Relaxed structures from a DFT study of an O vacancy near the interface of amorphous HfO2 on amorphous InGaZnO4

They can include metastable forms and reference structures, such as a clean host or a free molecule. Learned potentials proposed many of the starting structures, and made any amorphous part.

A reaction's end (Ga20H2Hf40In20O159Zn20), relaxed in HSE06:
261
Lattice="11 0 0 0 11 0 0 0 26.3517" pbc="T T T"
O 6.058 8.406 0.102
Zn 6.275 5.006 0.2
H 7.818 3.511 0.316
In 1.719 9.267 0.255
O 5.104 0.102 0.4
O 4.363 5.588 0.393
O 3.451 8.22 0.598
Ga 0.734 4.313 0.697
O 10.317 5.58 0.892
Zn 5.191 2.007 1.013
In 9.667 1.992 0.999
O 0.233 7.903 1.091
O 7.663 9.873 1.443
Zn 6.976 7.562 1.674
O 7.15 5.465 1.8
In 4.82 9.575 1.78
O 0.716 10.259 1.807
O 0.63 2.755 1.87
O 1.814 5.313 1.923
In 9.688 9.525 1.912
In 1.846 1.002 1.957
Zn 7.281 0.651 2.13
O 3.589 2.14 2.154
In 3.643 6.575 2.201
O 6.596 2.45 2.27
Ga 8.972 5.516 2.299
O 8.798 7.497 2.272
Ga 0.667 6.729 2.468
O 9.272 0.761 2.677
O 9.223 3.651 2.683
O 5.327 7.777 2.771
O 3.175 10.416 2.78
Zn 2.982 3.783 2.901
Zn 6.237 4.154 3.097
O 2.008 7.803 3.067
O 4.501 4.918 3.4
O 5.837 10.851 3.36
O 10.451 5.94 3.628
Ga 1.608 9.573 3.593
Zn 4.203 0.905 3.708
In 0.103 3.838 3.798
O 10.376 9.246 3.934
Zn 8.284 2.486 4.037
O 1.203 0.574 4.077
O 7.692 6.008 4.53
O 1.988 3.992 4.55
In 9.132 7.605 4.571
In 10.195 0.308 4.651
In 5.771 7.214 4.763
Ga 6.811 10.401 4.842
O 7.294 8.676 4.913
O 6.771 3.327 5.001
O 3.66 6.803 4.961
O 8.165 0.685 5.232
O 10.178 2.623 5.194
O 3.716 1.669 5.383
O 2.075 9.41 5.423
In 3.653 4.792 5.569
Ga 7.275 4.856 5.915
In 2.015 0.599 6.106
Zn 5.376 2.208 6.098
Ga 3.004 7.999 6.146
O 5.965 0.095 6.33
O 5.658 5.654 6.312
O 9.917 7.514 6.508
O 10.974 10.721 6.525
O 4.764 8.474 6.705
Zn 0.398 8.781 6.827
Ga 10.624 3.048 6.959
Ga 7.714 0.971 7.105
O 0.073 4.764 7.428
O 8.332 4.898 7.423
O 1.833 7.442 7.429
Ga 4.869 10.142 7.476
O 0.98 1.913 7.621
O 3.288 4.507 7.606
Ga 9.765 6.088 7.614
O 6.457 2.255 7.707
O 3.127 10.693 7.717
O 9.179 2.168 7.777
Zn 5.55 6.976 7.752
Zn 1.745 5.607 8.1
O 8.453 10.59 8.073
In 10.38 0.396 8.465
O 7.188 7.292 8.72
In 7.788 3.463 8.938
O 0.58 9.54 8.873
O 5.739 10.402 9.051
Zn 2.024 2.264 9.175
Ga 4.2 4.531 9.284
O 4.512 6.441 9.291
In 7.56 9.202 9.287
Ga 2.366 9.992 9.272
O 10.251 6.658 9.361
Zn 5.494 1.385 9.453
O 3.928 2.673 9.576
O 6.091 4.481 10.046
O 3.628 8.9 10.025
Ga 10.891 8.318 10.087
O 2.406 5.396 10.153
O 2.158 0.462 10.306
O 7.164 1.964 10.297
O 10.062 0.92 10.437
O 8.992 3.96 10.633
In 6.331 6.597 10.557
Ga 3.156 7.137 10.562
O 9.271 9.016 10.633
Ga 9.617 5.681 10.803
O 1.342 2.74 10.976
O 1.387 7.899 11.094
O 6.485 8.779 11.122
Ga 4.91 9.842 11.102
O 5.06 0.661 11.327
In 8.275 0.646 11.377
Zn 0.632 0.615 11.556
In 3.392 1.823 11.577
Ga 1.706 4.395 11.646
O 8.169 6.422 11.645
Zn 6.765 3.352 11.707
O 10.991 5.195 11.928
O 4.555 6.736 11.911
O 3.491 3.893 12.175
In 9.85 3.222 12.458
In 8.568 8.442 12.554
O 0.324 9.98 12.611
O 4.216 9.407 12.778
O 7.923 2.162 12.921
Ga 4.466 5.204 12.887
Ga 1.047 8.336 12.959
O 8.156 10.517 13.077
O 10.78 1.58 13.237
O 6.189 4.52 13.188
O 2.676 1.032 13.356
O 10.387 7.491 13.362
Zn 5.504 8.214 13.433
O 2.001 6.709 13.466
O 1.191 3.933 13.613
Zn 7.761 5.806 13.7
O 7.217 7.638 13.852
Zn 10.231 10.738 13.942
O 9.389 4.599 14.005
Hf 0.224 5.731 14.114
Zn 3.283 10.322 14.14
Hf 1.437 2.133 14.451
Hf 7.462 0.995 14.658
O 4.25 5.505 14.721
O 1.853 8.858 14.761
O 5.692 2.278 15.099
Hf 2.99 7.125 15.256
O 4.709 8.2 15.296
Hf 5.684 4.256 15.389
O 8.994 10.918 15.455
O 0.681 0.329 15.565
O 7.345 5.236 15.696
O 6.104 10.856 15.723
O 8.477 2.378 15.768
O 2.897 2.617 15.849
O 1.651 5.655 15.839
O 10.212 6.041 15.91
O 0.143 2.805 15.957
O 3.392 10.719 16.065
Hf 9.191 4.304 16.184
Hf 4.532 1.276 16.51
Hf 10.046 1.183 16.621
Hf 5.811 9.062 16.726
Hf 1.326 9.726 16.678
O 7.513 8.132 16.903
O 2.411 7.847 17.134
O 10.815 8.284 17.133
O 5.405 4.311 17.34
Hf 0.606 6.42 17.43
Hf 1.761 3.36 17.452
O 10.873 4.351 17.652
O 5.093 7.425 17.889
O 10.428 10.616 17.888
O 5.852 1.48 18.043
O 8.309 4.643 17.959
Hf 6.731 6.123 18.12
Hf 9.04 8.799 18.1
O 3.484 2.294 18.251
O 2.242 10.249 18.338
O 9.356 2.015 18.377
O 2.107 5.15 18.541
O 5.095 9.931 18.512
O 1.053 1.953 18.615
O 7.956 10.434 18.618
Hf 3.539 8.501 18.974
Hf 5.228 3.236 19.132
O 8.126 7.205 19.137
Hf 9.79 3.85 19.307
O 10.598 6.102 19.323
Hf 2.569 0.849 19.615
Hf 6.282 0.251 19.736
Hf 9.591 0.459 19.67
O 5.823 5.332 19.687
O 1.664 7.759 19.666
O 9.97 8.856 19.978
O 6.84 2.535 20.163
O 4.551 1.268 20.355
Hf 1.396 5.751 20.356
O 8.582 4.823 20.531
O 0.437 0.205 20.62
O 4.256 7.609 20.632
O 2.967 9.927 20.586
O 0.439 4.001 20.681
O 4.16 3.832 20.759
Hf 9.273 6.764 20.84
O 9.56 2.298 20.916
O 8.065 0.181 20.971
Hf 0.795 9.121 20.989
O 2.279 1.973 21.33
O 5.963 9.914 21.439
Hf 4.711 5.723 21.549
Hf 7.594 3.49 21.746
O 0.207 7.039 21.738
Hf 0.395 2.197 21.801
O 7.869 7.808 21.832
O 2.579 5.941 21.958
Hf 4.177 9.214 22.196
Hf 4.114 2.312 22.265
O 6.549 5.152 22.281
Hf 7.866 9.746 22.395
O 10.045 9.527 22.547
O 2.066 8.732 22.577
O 9.079 5.693 22.744
O 3.97 0.225 22.823
O 6.14 2.337 22.779
O 5.085 7.352 23.04
O 4.162 4.262 23.164
O 0.547 0.825 23.427
O 0.407 3.391 23.437
Hf 1.581 7.005 23.401
Hf 7.308 6.652 23.523
O 8.448 3.141 23.67
O 8.47 0.017 24.027
O 7.255 8.67 24.123
Hf 9.876 4.56 24.188
O 3.248 2.149 24.312
Hf 10.378 10.362 24.345
O 3.961 9.226 24.435
O 6.067 0.237 24.513
Hf 7.051 1.953 24.61
O 0.212 6.058 24.615
O 2.996 6.29 24.657
Hf 4.032 0.194 24.842
O 5.963 5.904 24.886
O 0.608 8.626 24.877
Hf 1.112 2.019 24.993
Hf 3.829 4.309 25.079
O 8.614 6.107 25.168
Hf 4.614 7.429 25.24
O 5.598 3.114 25.681
O 10.49 3.337 25.846
Hf 7.29 9.992 25.753
O 10.754 0.761 25.894
O 2.06 3.716 25.89
Hf 10.152 7.258 25.876
O 9.281 9.169 25.855
O 2.304 0.345 26.026
O 7.882 1.216 26.339
H 8.246 4.022 26.317

A reaction's end (Ga20H2Hf40In20O159Zn20), relaxed in HSE06:
261
Lattice="11 0 0 0 11 0 0 0 26.3517" pbc="T T T"
O 6.06 8.395 0.097
In 1.711 9.316 0.264
O 5.136 0.096 0.423
O 4.355 5.714 0.409
O 3.445 8.285 0.623
Ga 0.789 4.315 0.739
In 9.615 1.997 0.889
Zn 5.184 2.011 0.997
O 10.334 5.579 0.973
O 0.186 7.965 1.133
H 8.628 3.358 1.204
O 7.656 9.807 1.469
O 7.212 5.417 1.644
Zn 6.973 7.498 1.608
In 4.836 9.584 1.794
O 0.718 10.31 1.83
In 1.827 1.069 1.941
O 1.838 5.378 1.946
In 9.68 9.543 1.929
Zn 7.28 0.628 2.029
O 0.61 2.86 2.021
O 3.582 2.184 2.176
In 3.65 6.623 2.179
O 6.492 2.388 2.447
Ga 8.982 5.516 2.374
O 8.76 7.462 2.355
Ga 0.685 6.79 2.486
O 9.249 0.775 2.673
Zn 6.16 4.248 2.82
O 5.357 7.782 2.771
O 3.201 10.472 2.778
Zn 2.929 3.834 2.876
O 2.038 7.877 3.053
O 9.083 3.982 3.427
O 4.494 4.933 3.418
O 5.845 10.861 3.37
Ga 1.645 9.639 3.575
Zn 4.224 0.959 3.69
O 10.56 6.08 3.734
Zn 7.985 2.475 3.908
In 0.09 3.931 3.955
O 10.329 9.308 3.959
O 1.236 0.565 4.081
In 10.196 0.404 4.613
O 2.032 4.078 4.583
O 7.605 6.113 4.587
In 9.133 7.638 4.569
In 5.793 7.292 4.771
Ga 6.837 10.456 4.832
O 3.691 6.884 4.931
O 7.309 8.741 4.985
O 6.629 3.323 5.112
O 8.154 0.777 5.231
O 10.494 2.493 5.308
O 3.71 1.659 5.406
O 2.065 9.432 5.434
In 3.682 4.888 5.535
Ga 7.229 4.864 5.879
In 1.99 0.612 6.102
Zn 5.361 2.181 6.132
Ga 3.009 8.035 6.138
O 5.976 0.116 6.336
O 5.615 5.673 6.323
O 9.909 7.514 6.522
O 10.958 10.725 6.509
O 4.762 8.499 6.718
Zn 0.394 8.785 6.775
Ga 10.681 3.012 7.033
Ga 7.722 1.002 7.103
O 8.315 4.899 7.389
O 1.837 7.423 7.392
O 0.075 4.75 7.461
Ga 4.875 10.169 7.472
O 3.313 4.501 7.558
Ga 9.755 6.076 7.601
O 1.006 1.858 7.707
Zn 5.537 6.99 7.749
O 3.128 10.706 7.715
O 6.449 2.242 7.75
O 9.184 2.175 7.798
Zn 1.761 5.597 8.081
O 8.438 10.602 8.068
In 10.383 0.361 8.446
O 7.174 7.295 8.708
In 7.789 3.472 8.928
O 0.598 9.525 8.855
O 5.738 10.407 9.05
Zn 2.059 2.222 9.221
Ga 4.206 4.53 9.254
O 4.499 6.433 9.273
O 10.238 6.651 9.348
In 7.551 9.203 9.268
Ga 2.377 9.988 9.269
Zn 5.514 1.387 9.475
O 3.947 2.684 9.583
O 6.106 4.489 10.005
O 3.631 8.889 10.02
O 2.402 5.376 10.12
Ga 10.892 8.31 10.067
O 2.19 0.439 10.331
O 7.186 1.967 10.306
O 10.095 0.887 10.41
O 8.994 3.957 10.625
In 6.322 6.601 10.553
Ga 3.15 7.123 10.55
O 9.269 9.01 10.595
Ga 9.616 5.678 10.799
O 1.359 2.724 10.99
O 1.383 7.88 11.073
O 6.483 8.776 11.095
Ga 4.909 9.833 11.108
O 5.059 0.657 11.326
In 8.33 0.68 11.384
Zn 0.653 0.6 11.563
In 3.409 1.83 11.609
Ga 1.706 4.391 11.641
O 8.165 6.426 11.621
Zn 6.801 3.368 11.704
O 10.996 5.191 11.909
O 4.544 6.726 11.88
O 3.482 3.901 12.181
In 9.876 3.235 12.477
In 8.574 8.443 12.531
O 0.295 9.944 12.578
O 4.23 9.405 12.787
O 7.946 2.17 12.912
Ga 4.464 5.215 12.889
Ga 1.044 8.313 12.953
O 8.11 10.506 13.024
O 10.776 1.554 13.204
O 6.186 4.525 13.157
O 10.379 7.474 13.343
O 2.66 1.012 13.352
O 2.002 6.691 13.448
Zn 5.522 8.252 13.488
O 1.154 3.909 13.604
Zn 7.754 5.801 13.716
O 7.229 7.637 13.834
O 9.384 4.604 13.992
Zn 10.264 10.714 13.952
Hf 0.221 5.723 14.124
Zn 3.271 10.306 14.154
Hf 1.426 2.112 14.464
Hf 7.435 0.973 14.636
O 4.256 5.509 14.716
O 1.842 8.844 14.744
O 5.666 2.258 15.075
Hf 2.983 7.127 15.26
O 4.706 8.2 15.318
Hf 5.67 4.234 15.397
O 8.972 10.89 15.404
O 0.667 0.304 15.53
O 8.447 2.355 15.735
O 7.34 5.199 15.674
O 6.091 10.832 15.716
O 2.876 2.611 15.845
O 1.64 5.659 15.821
O 0.108 2.779 15.94
O 10.2 6.015 15.908
O 3.361 10.719 16.065
Hf 9.183 4.274 16.188
Hf 4.521 1.26 16.512
Hf 10.013 1.153 16.588
Hf 1.308 9.715 16.703
Hf 5.823 9.041 16.765
O 7.511 8.084 16.915
O 2.401 7.84 17.131
O 10.806 8.254 17.133
O 5.386 4.27 17.335
Hf 0.6 6.399 17.439
Hf 1.752 3.334 17.471
O 10.873 4.33 17.64
O 10.449 10.59 17.841
O 5.091 7.398 17.903
O 5.833 1.452 18.034
O 8.302 4.617 17.954
Hf 9.036 8.756 18.122
Hf 6.726 6.093 18.153
O 9.337 1.984 18.317
O 3.464 2.27 18.253
O 2.242 10.233 18.346
O 2.099 5.132 18.538
O 5.093 9.904 18.523
O 1.031 1.94 18.63
O 7.956 10.403 18.585
Hf 3.535 8.478 19.005
Hf 5.202 3.198 19.146
O 8.114 7.174 19.166
Hf 9.806 3.8 19.297
O 10.585 6.094 19.315
Hf 9.624 0.429 19.643
Hf 6.287 0.235 19.745
Hf 2.554 0.821 19.652
O 5.822 5.275 19.696
O 1.657 7.742 19.672
O 9.966 8.869 19.977
O 6.829 2.482 20.147
O 4.542 1.253 20.356
Hf 1.382 5.742 20.366
O 8.613 4.78 20.541
O 0.468 0.161 20.604
O 2.973 9.9 20.601
O 0.43 3.995 20.673
O 4.248 7.574 20.653
O 9.624 2.228 20.798
O 4.152 3.808 20.787
O 8.085 0.158 20.938
Hf 9.262 6.709 20.877
Hf 0.785 9.099 21.019
O 2.262 1.966 21.348
O 5.967 9.903 21.438
Hf 4.676 5.69 21.594
Hf 7.551 3.485 21.72
O 0.178 7.002 21.736
Hf 0.374 2.202 21.822
O 7.878 7.802 21.829
O 2.55 5.907 21.976
Hf 4.173 9.198 22.232
Hf 4.095 2.311 22.305
O 6.528 5.147 22.277
Hf 7.878 9.744 22.383
O 2.065 8.677 22.588
O 10.073 9.513 22.558
O 3.979 0.201 22.822
O 6.128 2.365 22.811
O 8.999 5.668 22.819
O 5.104 7.334 23.066
O 4.157 4.261 23.22
O 0.558 0.824 23.433
O 8.617 2.919 23.378
O 0.397 3.41 23.429
Hf 1.547 6.955 23.438
Hf 7.245 6.687 23.521
O 8.491 0.037 23.997
O 7.242 8.702 24.095
O 3.226 2.103 24.281
Hf 9.754 4.46 24.261
Hf 10.388 10.378 24.347
O 6.077 0.251 24.496
O 3.969 9.224 24.458
Hf 7.154 1.948 24.567
O 0.12 6.031 24.611
O 2.976 6.309 24.668
Hf 4.064 0.196 24.847
O 5.925 5.822 24.896
O 0.616 8.617 24.904
Hf 1.173 2.08 24.967
Hf 3.977 4.35 25.185
O 8.527 6.25 25.238
Hf 4.599 7.401 25.308
H 8.106 3.746 25.418
O 5.586 3.026 25.692
Hf 7.282 9.996 25.748
O 10.692 3.385 25.811
O 10.772 0.806 25.896
Hf 10.154 7.261 25.894
O 9.289 9.194 25.855
O 2.214 3.676 26.017
O 2.333 0.369 26.074
Zn 7.062 4.858 26.162
O 7.808 1.049 26.317
